Relaxed surfaces of Ba7CaMn4Fe4O24 (R3m)

Miller indices refer to the conventional cell with roughly a = 11.2 Å, c = 13.7 Å. A slab's termination, or an adsorbate's site, needn't be the most stable one. Unless it was free, the lattice is the bulk crystal's, which may come from another functional.

A (10-10) slab (28 Ba, 4 Ca, 16 Fe, 16 Mn and 96 O atoms, net moment 92 μB), relaxed in r2SCAN with the first 48 atoms held:
160
Lattice="11.0474 0 0 0 13.5471 0 0 0 28.5737" pbc="T T F"
O 4.167 4.43 12.655
O 6.88 4.43 12.655
O 1.397 4.51 12.661
O 9.651 4.51 12.661
O 1.347 11.284 12.724
O 4.145 11.314 12.668
O 6.902 11.314 12.668
O 9.701 11.284 12.724
O 5.524 0.021 13.403
Mn 2.804 3.426 13.442
Mn 8.243 3.426 13.442
O 5.524 6.732 13.437
Ba 2.762 0.016 13.466
Ba 8.285 0.016 13.466
O 0 6.798 13.469
Ba 2.765 6.788 13.465
Ba 8.282 6.788 13.465
Fe 2.749 10.211 13.474
Fe 8.299 10.211 13.474
O 0 13.462 13.494
O 4.173 2.253 14.207
O 6.874 2.253 14.207
O 1.356 2.216 14.278
O 9.692 2.216 14.278
O 4.143 9.026 14.281
O 6.904 9.026 14.281
O 1.326 9.052 14.295
O 9.721 9.052 14.295
Fe 5.524 1.179 15.046
Mn 0 1.18 15.061
Ba 0 4.528 15.061
O 2.777 4.51 15.052
Ba 5.524 4.532 15.061
O 8.271 4.51 15.052
Mn 5.524 7.942 15.11
Fe 0 7.98 15.061
O 2.697 11.284 15.063
Ba 5.524 11.303 15.065
O 8.35 11.284 15.063
Ca 0 11.37 15.061
O 1.357 13.462 15.844
O 9.691 13.462 15.844
O 1.379 6.798 15.857
O 4.177 6.768 15.913
O 6.871 6.768 15.913
O 9.669 6.798 15.857
O 4.127 13.541 15.85
O 6.92 13.541 15.85
O 0.001 10.694 7.487
O 5.518 4.194 7.552
O 0.19 4.495 7.724
Ba 5.529 0.125 8.604
Ba 5.521 6.664 8.563
Ba 0.003 13.475 8.632
O 2.689 6.683 8.803
O 8.347 6.676 8.797
O 2.779 13.535 8.816
O 8.278 13.541 8.819
Fe 0.01 3.34 8.925
Mn 5.528 3.344 8.942
Fe 5.525 9.893 8.915
Mn 11.045 9.907 8.896
Ca 0.062 6.602 8.962
O 4.19 2.348 9.224
O 6.875 2.356 9.204
O 1.337 8.901 9.258
O 4.087 8.924 9.294
O 6.96 8.922 9.293
O 9.7 8.908 9.254
O 1.363 2.195 9.381
O 9.701 2.214 9.36
O 5.525 11.405 9.865
O 0 11.153 10.109
Fe 2.746 1.047 10.232
Fe 8.304 1.048 10.24
Ba 2.742 4.475 10.246
O 5.525 4.494 10.245
O 11.029 4.556 10.237
Mn 2.742 7.762 10.202
Mn 8.317 7.758 10.188
Ba 8.303 4.481 10.259
Ba 2.77 11.252 10.312
Ba 8.279 11.253 10.313
O 4.205 0.095 11.007
O 6.848 0.098 11.001
O 4.187 6.718 11.028
O 6.864 6.718 11.032
O 1.362 6.782 11.005
O 9.695 6.788 10.998
O 1.315 13.447 11.076
O 9.737 13.452 11.073
O 2.841 2.26 11.81
O 8.213 2.255 11.798
O 2.758 9.029 11.787
O 8.293 9.036 11.796
Ba 0.003 2.217 11.923
Mn 5.526 5.671 11.935
Fe 5.522 12.506 11.907
Fe 11.045 5.671 11.956
Ba 0 9.01 11.96
Ba 5.526 9.005 11.96
Mn 0 12.445 12.002
Ca 5.513 2.191 12.144
O 11.043 2.196 16.584
Ba 2.752 2.313 16.614
Ba 8.28 2.312 16.611
Fe 2.737 5.623 16.58
Fe 8.264 5.652 16.611
O 5.566 8.9 16.605
Ba 8.269 9.084 16.631
Mn 2.768 12.426 16.601
Mn 8.301 12.424 16.609
Ba 2.806 9.071 16.696
O 5.502 2.373 16.787
O 11.045 9.137 16.755
O 6.869 4.609 17.516
O 4.065 4.673 17.508
O 1.438 11.344 17.451
O 6.922 11.315 17.508
O 9.644 11.315 17.46
O 4.197 11.39 17.497
O 9.606 4.574 17.551
O 1.394 4.651 17.555
Ca 5.45 6.773 17.988
Ba 0.031 0.059 18.244
Fe 0.017 10.335 18.216
O 2.808 0.033 18.325
O 8.32 0.015 18.307
Ba 5.543 0.146 18.259
Fe 5.498 3.596 18.334
Ba 10.981 6.84 18.312
Mn 11.001 3.544 18.414
O 8.041 6.899 18.455
Mn 5.514 10.46 18.458
O 4.464 9.238 18.822
O 3.166 6.988 18.903
O 1.368 2.397 19.108
O 1.471 9.063 19.114
O 9.692 2.343 19.165
O 4.12 2.395 19.221
O 6.93 2.402 19.236
O 6.939 9.274 19.323
O 9.577 8.947 19.359
Fe 2.735 1.31 19.598
Fe 8.283 1.326 19.61
O 5.485 4.737 19.653
Mn 8.134 8.111 19.699
O 11.045 11.303 19.675
O 10.97 4.589 19.789
O 5.495 11.482 19.794
Ba 2.7 4.638 20.019
Ba 8.204 4.691 20.031
Ba 8.371 11.442 20.027
Mn 2.402 7.993 20.074
Ba 2.713 11.347 20.063
O 1.406 6.93 20.806
O 2.381 0.352 20.909
O 8 0.372 20.943
O 8.08 7.3 21.1
O 3.232 8.872 21.138

A (10-10) slab (28 Ba, 4 Ca, 16 Fe, 16 Mn and 96 O atoms, net moment 92.7 μB), relaxed in r2SCAN with the first 60 atoms held:
160
Lattice="11.0474 0 0 0 13.5471 0 0 0 29.3239" pbc="T T F"
O 4.167 4.43 12.655
O 6.88 4.43 12.655
O 1.397 4.51 12.661
O 9.651 4.51 12.661
O 1.347 11.284 12.724
O 4.145 11.314 12.668
O 6.902 11.314 12.668
O 9.701 11.284 12.724
O 5.524 0.021 13.403
Mn 2.804 3.426 13.442
Mn 8.243 3.426 13.442
O 5.524 6.732 13.437
Ba 2.762 0.016 13.466
Ba 8.285 0.016 13.466
O 0 6.798 13.469
Ba 2.765 6.788 13.465
Ba 8.282 6.788 13.465
Fe 2.749 10.211 13.474
Fe 8.299 10.211 13.474
O 0 13.462 13.494
O 4.173 2.253 14.207
O 6.874 2.253 14.207
O 1.356 2.216 14.278
O 9.692 2.216 14.278
O 4.143 9.026 14.281
O 6.904 9.026 14.281
O 1.326 9.052 14.295
O 9.721 9.052 14.295
Fe 5.524 1.179 15.046
Mn 0 1.18 15.061
Ba 0 4.528 15.061
O 2.777 4.51 15.052
Ba 5.524 4.532 15.061
O 8.271 4.51 15.052
Mn 5.524 7.942 15.11
Fe 0 7.98 15.061
O 2.697 11.284 15.063
Ba 5.524 11.303 15.065
O 8.35 11.284 15.063
Ca 0 11.37 15.061
O 1.357 13.462 15.844
O 9.691 13.462 15.844
O 1.379 6.798 15.857
O 4.177 6.768 15.913
O 6.871 6.768 15.913
O 9.669 6.798 15.857
O 4.127 13.541 15.85
O 6.92 13.541 15.85
O 0 2.216 16.627
O 0 9.052 16.592
Mn 2.72 12.458 16.631
Mn 8.328 12.458 16.631
Ba 2.759 2.272 16.654
O 5.524 2.283 16.658
Ba 8.289 2.272 16.654
Fe 2.775 5.695 16.663
Fe 8.272 5.695 16.663
O 5.524 8.946 16.683
Ba 2.762 9.047 16.655
Ba 8.286 9.047 16.655
O 0.718 4.687 7.75
O 10.33 4.687 7.75
O 4.451 4.228 7.942
O 6.596 4.228 7.942
O 1.283 10.936 8.014
O 9.764 10.936 8.014
Ba 5.524 6.816 8.563
Ba 0 13.502 8.63
Ba 5.524 0.038 8.686
O 2.69 6.86 8.765
O 8.357 6.86 8.765
Mn 0 10.263 8.794
O 2.803 0.077 8.885
O 8.244 0.077 8.885
Fe 0 3.38 8.89
Mn 5.524 3.414 9.041
Ca 0 6.815 9.015
O 1.329 2.306 9.32
O 9.719 2.306 9.32
O 3.904 8.795 9.357
O 7.144 8.795 9.357
O 4.231 2.176 9.478
O 6.817 2.176 9.478
O 1.209 8.842 9.552
O 9.838 8.842 9.552
Ba 2.76 4.513 10.19
Ba 8.287 4.513 10.19
Mn 2.629 7.947 10.231
Mn 8.418 7.947 10.231
Ba 2.816 11.233 10.205
Ba 8.231 11.233 10.205
Fe 2.824 1.094 10.279
Fe 8.224 1.094 10.279
O 0 4.515 10.327
O 0 11.286 10.266
O 5.524 4.379 10.426
O 5.524 11.503 10.369
O 4.2 0.101 11.125
O 6.848 0.101 11.125
O 1.318 6.652 11.057
O 4.206 6.662 11.067
O 6.841 6.662 11.067
O 9.729 6.652 11.057
O 1.357 13.541 11.064
O 9.69 13.541 11.064
O 2.796 2.292 11.815
O 8.252 2.292 11.815
O 2.747 9.016 11.83
Ba 5.524 9.034 11.763
O 8.3 9.016 11.83
Ba 0 2.224 11.899
Fe 0 5.648 11.921
Mn 5.524 5.715 11.918
Ba 0 9.052 11.932
Mn 0 12.442 11.944
Fe 5.524 12.446 11.877
Ca 5.524 2.197 12.037
O 1.422 11.328 17.486
O 4.142 11.31 17.512
O 6.905 11.31 17.512
O 9.625 11.328 17.486
O 1.411 4.6 17.625
O 4.2 4.6 17.622
O 6.848 4.6 17.622
O 9.637 4.6 17.625
Ca 5.524 6.663 17.873
Ba 0 0.093 18.243
Ba 5.524 0.055 18.206
Fe 5.524 3.459 18.244
Ba 0 6.898 18.254
Fe 0 10.353 18.325
Mn 5.524 10.364 18.322
O 2.762 13.518 18.449
O 8.286 13.518 18.449
Mn 0 3.646 18.516
O 2.93 6.834 18.476
O 8.118 6.834 18.476
O 4.199 9.225 19.244
O 6.848 9.225 19.244
O 1.312 2.446 19.308
O 9.736 2.446 19.308
O 4.232 2.488 19.297
O 6.815 2.488 19.297
O 1.534 8.983 19.356
O 9.513 8.983 19.356
Fe 2.771 1.444 19.511
Fe 8.276 1.444 19.511
Mn 3.013 8.075 19.704
Mn 8.034 8.075 19.704
O 5.524 11.432 19.737
O 0 11.392 19.808
O 0 4.766 19.875
Ba 2.721 11.341 19.914
Ba 8.326 11.341 19.914
Ba 2.796 4.662 20.023
Ba 8.252 4.662 20.023
O 5.524 5.291 20.089
Fe 5.524 6.728 20.995
O 3.778 7.122 21.092
O 7.269 7.122 21.092

A (10-14) slab (28 Ba, 4 Ca, 16 Fe, 16 Mn and 96 O atoms, net moment 91.9 μB), relaxed in r2SCAN with the first 48 atoms held:
160
Lattice="11.0474 0 0 0 13.5322 0 0 0 28.6056" pbc="T T F"
O 1.357 6.753 12.638
O 9.691 6.753 12.638
O 1.379 0.011 12.746
O 9.669 0.011 12.746
O 4.127 6.774 12.715
O 6.92 6.774 12.715
O 4.177 13.481 12.737
O 6.871 13.481 12.737
Ba 0 4.518 13.537
O 2.747 4.52 13.513
Ba 5.524 4.517 13.533
O 8.301 4.52 13.513
Ba 0 11.28 13.536
O 2.826 11.276 13.517
O 8.221 11.276 13.517
Mn 5.524 1.097 13.575
Fe 0 1.156 13.595
Mn 0 7.913 13.57
Fe 5.524 7.928 13.564
Ca 5.524 11.306 13.598
O 4.143 2.24 14.32
O 6.904 2.24 14.32
O 1.356 8.997 14.285
O 9.692 8.997 14.285
O 4.173 9.076 14.296
O 6.874 9.076 14.296
O 1.326 2.236 14.35
O 9.721 2.236 14.35
O 5.524 13.481 15.047
Ba 2.762 0.009 15.133
Ba 8.286 0.009 15.133
O 0 0.071 15.117
O 0 6.783 15.069
Ba 2.759 6.776 15.131
O 5.524 6.776 15.142
Ba 8.289 6.776 15.131
Mn 2.804 10.189 15.147
Mn 8.243 10.189 15.147
Fe 2.749 3.396 15.168
Fe 8.299 3.396 15.168
O 4.167 11.266 15.831
O 6.88 11.266 15.831
O 1.347 4.462 15.929
O 4.145 4.525 15.939
O 6.902 4.525 15.939
O 9.701 4.462 15.929
O 1.397 11.287 15.908
O 9.651 11.287 15.908
O 2.951 0.46 7.523
O 8.153 0.576 7.506
O 2.597 7.083 7.574
O 9.443 7.195 7.846
O 7.211 7.146 7.875
Ba 2.717 4.607 8.572
Ba 8.326 4.751 8.558
Ba 2.759 11.365 8.596
Ba 8.291 11.385 8.595
O 11.035 11.341 8.827
Mn 2.836 1.291 8.911
Mn 8.236 1.372 8.912
O 5.49 4.586 8.851
Fe 2.54 7.971 8.947
Fe 8.322 8.043 8.86
O 5.526 11.301 8.894
O 0.021 4.709 9.022
O 1.446 2.228 9.161
O 9.623 2.307 9.214
O 3.872 8.96 9.23
O 4.145 2.303 9.382
O 6.898 2.348 9.391
O 1.195 8.986 9.437
O 6.927 9.173 9.524
O 9.594 9.174 9.573
O 8.296 0.131 10.128
O 2.766 0.076 10.155
O 2.635 6.729 10.179
Ba 5.553 6.891 10.223
Mn 11.01 10.274 10.221
Ba 0.003 0.08 10.319
Mn 5.527 3.59 10.261
Fe 5.619 10.308 10.331
Ba 5.538 0.061 10.371
Fe 11.034 3.631 10.371
O 8.368 6.762 10.365
Ca 10.887 6.87 10.586
O 1.412 11.28 11.037
O 1.46 4.519 11.127
O 4.135 4.524 11.077
O 6.885 4.525 11.073
O 9.613 4.551 11.12
O 4.161 11.299 11.065
O 6.978 11.415 11.134
O 9.659 11.383 11.106
O 11.046 2.33 11.781
O 5.512 9.173 11.826
Mn 8.274 5.696 11.947
O 5.522 2.177 12.009
Ba 2.784 2.277 11.987
Ba 8.263 2.315 11.992
Mn 2.761 5.638 11.992
O 0.002 8.906 11.962
Ba 2.758 9.056 11.954
Ba 8.284 9.067 11.951
Fe 2.792 12.357 11.981
Fe 8.288 12.396 12.01
Ca 0.003 2.253 16.426
Fe 5.531 5.652 16.645
Mn 11.045 5.651 16.617
Ba 11.044 8.998 16.644
Mn 5.523 12.462 16.611
Ba 5.524 2.248 16.67
Ba 5.525 9.013 16.659
Fe -0.001 12.519 16.681
O 8.379 2.25 16.806
O 2.664 2.256 16.795
O 2.765 9.026 16.808
O 8.283 9.027 16.815
O 1.317 6.678 17.536
O 9.738 6.673 17.539
O 4.184 13.488 17.502
O 6.86 13.492 17.507
O 1.332 0.068 17.571
O 9.705 0.066 17.575
O 4.187 6.811 17.599
O 6.863 6.818 17.599
O 0.008 4.365 18.289
Ba 2.794 4.471 18.319
Ba 8.271 4.472 18.3
O 5.55 4.587 18.319
Ba 2.743 11.271 18.314
Ba 8.302 11.271 18.316
Mn 2.777 1.055 18.37
Mn 8.27 1.054 18.367
Fe 2.789 7.774 18.377
Fe 8.246 7.773 18.392
O 5.524 11.284 18.394
O 11.045 11.358 18.734
O 4.145 2.219 19.196
O 6.901 2.232 19.218
O 1.373 2.226 19.31
O 9.676 2.228 19.307
O 1.432 8.892 19.308
O 9.614 8.883 19.317
O 4.198 9.083 19.363
O 6.852 9.087 19.37
Mn 0.001 3.207 19.56
Ca 5.492 6.622 19.649
Fe 5.523 3.36 19.673
Fe 11.045 9.859 19.693
Mn 5.523 10.082 19.699
O 2.871 6.736 19.771
O 8.165 6.72 19.78
O 2.76 13.486 19.78
O 8.283 13.489 19.785
Ba 0 6.612 19.932
Ba 11.044 0.04 20.007
Ba 5.523 13.521 20.033
O 11.045 4.048 20.945
O 5.344 4.569 20.855
O 5.518 10.961 21.072

A (12-32) slab (28 Ba, 4 Ca, 16 Fe, 16 Mn and 96 O atoms, net moment 90.1 μB), relaxed in r2SCAN with the first 48 atoms held:
160
Lattice="11.0566 0 0 0.0091 13.5322 0 0 0 28.5679" pbc="T T F"
O 6.855 4.457 12.649
O 1.389 4.519 12.667
O 4.182 4.459 12.661
O 9.639 4.485 12.689
O 1.358 11.275 12.738
O 4.143 11.284 12.694
O 6.943 11.284 12.696
O 9.685 11.255 12.747
O 5.527 0.054 13.443
Ba 2.782 0.007 13.489
Ba 8.31 0.007 13.489
Fe 2.821 3.395 13.495
Mn 8.341 3.402 13.506
O 5.538 6.749 13.481
O 0.01 6.774 13.464
Ba 2.786 6.774 13.485
Ba 8.314 6.769 13.489
Mn 2.78 10.187 13.533
Fe 8.368 10.177 13.518
O 0.008 13.481 13.518
O 6.855 2.242 14.216
O 4.182 2.254 14.221
O 1.389 2.239 14.28
O 9.639 2.271 14.255
O 4.143 9.031 14.288
O 6.943 9.033 14.289
O 1.358 9.076 14.294
O 9.685 9.09 14.278
O 8.284 4.486 15.038
O 8.36 11.256 15.044
Mn 0.053 1.097 15.104
Mn 5.582 1.166 15.055
Ba 0.019 4.517 15.082
O 2.792 4.523 15.09
Ba 5.55 4.519 15.084
Fe 0.048 7.928 15.098
Fe 5.577 7.906 15.113
Ca 0.08 11.306 15.115
O 2.692 11.264 15.055
Ba 5.551 11.286 15.086
O 1.336 13.48 15.839
O 6.917 0.01 15.857
O 4.156 6.746 15.937
O 1.415 6.775 15.886
O 6.886 6.765 15.928
O 9.671 6.775 15.884
O 4.12 13.507 15.879
O 9.719 13.482 15.851
O 0.172 10.709 7.455
O 5.201 4.119 7.655
O 0.21 4.52 7.758
Ba 5.56 0.062 8.582
Ba 5.492 6.494 8.558
Ba 0.011 13.446 8.574
O 8.403 6.648 8.848
O 2.657 6.653 8.838
O 2.79 13.459 8.815
O 8.299 13.466 8.78
Fe 11.013 3.311 8.904
Mn 5.475 9.773 8.871
Mn 0.068 9.892 8.851
Fe 5.526 3.192 9.014
Ca 0.047 6.565 8.981
O 6.899 8.93 8.96
O 9.761 8.921 9.134
O 1.308 2.239 9.229
O 4.083 8.879 9.175
O 9.654 2.223 9.349
O 1.376 8.888 9.346
O 4.15 2.127 9.355
O 6.93 2.169 9.434
O 5.535 11.227 9.718
O 11.054 11.128 10.078
Fe 2.799 0.989 10.219
Mn 8.298 0.999 10.204
Ba 2.76 4.381 10.211
Mn 2.729 7.679 10.24
Ba 8.286 4.419 10.327
O 5.535 4.465 10.306
O 11.045 4.526 10.324
Fe 8.348 7.672 10.25
Ba 8.323 11.229 10.274
Ba 2.756 11.23 10.35
O 6.849 6.733 11
O 9.778 6.73 11.045
O 4.14 6.757 11.005
O 4.258 13.44 11.007
O 1.369 13.474 11.005
O 6.906 13.51 11.007
O 9.706 13.483 11.006
O 1.358 6.755 11.052
O 8.293 8.943 11.637
O 2.833 2.146 11.707
Ba 0.014 2.196 11.924
O 8.219 2.286 11.932
Mn 5.534 5.603 11.938
O 2.786 9.075 11.906
Mn 0.028 5.604 11.952
Ba 0.031 8.997 11.965
Ba 5.531 8.974 11.992
Fe 0.023 12.425 11.983
Fe 5.561 12.489 11.968
Ca 5.616 2.265 12.143
Ba 2.777 2.261 16.616
Ba 8.314 2.271 16.613
Fe 2.765 5.622 16.649
Mn 8.283 5.638 16.644
O 0.065 9.022 16.575
Ba 2.795 9.034 16.635
Mn 2.78 12.311 16.606
Fe 8.348 12.338 16.629
O 5.541 2.248 16.687
O 0.019 2.251 16.715
Ba 8.341 9.043 16.69
O 5.547 8.921 16.785
O 1.461 11.326 17.371
O 9.815 11.296 17.377
O 1.426 4.528 17.546
O 4.148 4.497 17.512
O 6.925 4.596 17.5
O 9.596 4.578 17.494
O 4.115 11.278 17.47
O 6.966 11.267 17.478
Ca 5.434 6.599 17.916
Ba 5.573 13.497 18.243
Ba 0.012 0.012 18.257
Fe 5.543 3.436 18.28
Fe 11.018 3.51 18.318
O 2.944 6.716 18.345
O 8.254 6.805 18.308
Mn 11.058 10.265 18.347
Ba 10.997 6.886 18.436
Mn 5.564 10.191 18.359
O 8.337 13.445 18.405
O 2.765 13.466 18.363
O 9.844 9.224 18.964
O 6.949 2.264 19.143
O 1.533 9.068 19.119
O 7.01 9.207 19.148
O 4.123 2.117 19.237
O 9.648 2.312 19.156
O 4.256 9.036 19.22
O 1.45 2.157 19.317
Mn 2.783 1.152 19.63
Fe 8.322 1.217 19.612
Fe 2.864 8.003 19.608
O 5.467 4.35 19.714
O 11.033 4.502 19.745
Mn 7.62 7.684 19.717
O 5.55 11.318 19.727
O 0.117 11.363 19.706
Ba 2.776 4.569 20.008
Ba 8.178 4.561 19.976
Ba 2.834 11.299 20.025
O 6.304 6.773 20.084
Ba 8.41 11.23 20.069
O 2.41 7.061 20.902
O 8.698 7.572 20.91
O 2.824 0.335 21.033
O 8.445 0.307 20.983

A (10-11) slab (14 Ba, 2 Ca, 8 Fe, 8 Mn and 48 O atoms, net moment 44.1 μB), relaxed in r2SCAN with the first 40 atoms held:
80
Lattice="7.815 0 0 -0.0065 7.815 0 0 0 29.5787" pbc="T T F"
O 1.969 1.958 11.836
O 1.968 5.843 11.799
O 5.852 5.845 11.836
Ba 0 0 11.854
Ba 3.903 0 11.854
O 5.853 1.961 11.864
Ba -0.003 3.912 11.854
Ba 3.902 3.91 11.857
O 5.853 0.012 13.814
Fe 1.94 1.984 13.836
O 3.95 1.987 13.839
Fe 5.819 1.994 13.846
O 7.802 1.962 13.814
O 2.005 3.901 13.843
O 5.825 3.863 13.839
O 0.011 5.846 13.812
O 3.909 5.807 13.843
Fe 5.826 5.873 13.836
O 1.962 7.799 13.812
Mn 1.951 5.859 13.864
O 5.825 1.988 15.715
O 2.013 5.797 15.728
Ba 3.902 0.006 15.764
Ba 7.812 0.003 15.766
O 2.005 1.992 15.753
Ba 7.805 3.913 15.764
Ca 3.861 3.951 15.801
O 5.818 5.809 15.753
O 2.013 3.879 17.648
O 3.931 5.799 17.648
O 0.011 1.963 17.698
Mn 1.951 2.015 17.711
O 3.909 1.994 17.659
Fe 5.826 1.988 17.725
O 5.818 3.905 17.659
O 0.045 5.847 17.696
Mn 1.921 5.889 17.738
Mn 5.795 5.863 17.711
O 1.961 7.766 17.696
O 5.845 7.802 17.698
Ba 0.017 3.918 7.948
Ba 3.891 7.794 7.948
O 2.022 2.016 7.963
O 5.802 2.012 8.003
O 2.015 5.795 7.977
O 5.794 5.791 7.963
Ba 0.006 7.803 7.991
Ca 3.888 3.924 8.42
O 0.015 1.957 9.805
Mn 1.96 1.963 9.814
O 3.896 1.982 9.843
Fe 5.847 1.966 9.826
O 1.982 3.904 9.832
O 5.83 3.917 9.843
O 3.906 5.83 9.832
O 0 5.856 9.792
Mn 1.958 5.852 9.845
Mn 5.847 5.853 9.814
O 1.953 7.81 9.792
O 5.852 7.798 9.805
O 1.96 1.952 19.642
O 1.965 5.845 19.594
O 5.858 5.854 19.642
Ba 0.001 7.808 19.649
O 5.867 1.946 19.743
Ba -0.002 3.941 19.71
Ba 3.868 7.813 19.71
Ba 3.871 3.941 19.767
Fe 5.787 2.027 21.54
Fe 1.737 1.964 21.586
Fe 5.846 6.076 21.586
O 2.007 0.038 21.719
O 0.012 1.852 21.696
O 4.117 1.865 21.732
O 1.966 3.707 21.746
O 5.947 3.697 21.732
O 4.103 5.846 21.746
O 7.772 5.808 21.719
Mn 1.805 6.005 21.699
O 5.956 7.802 21.696
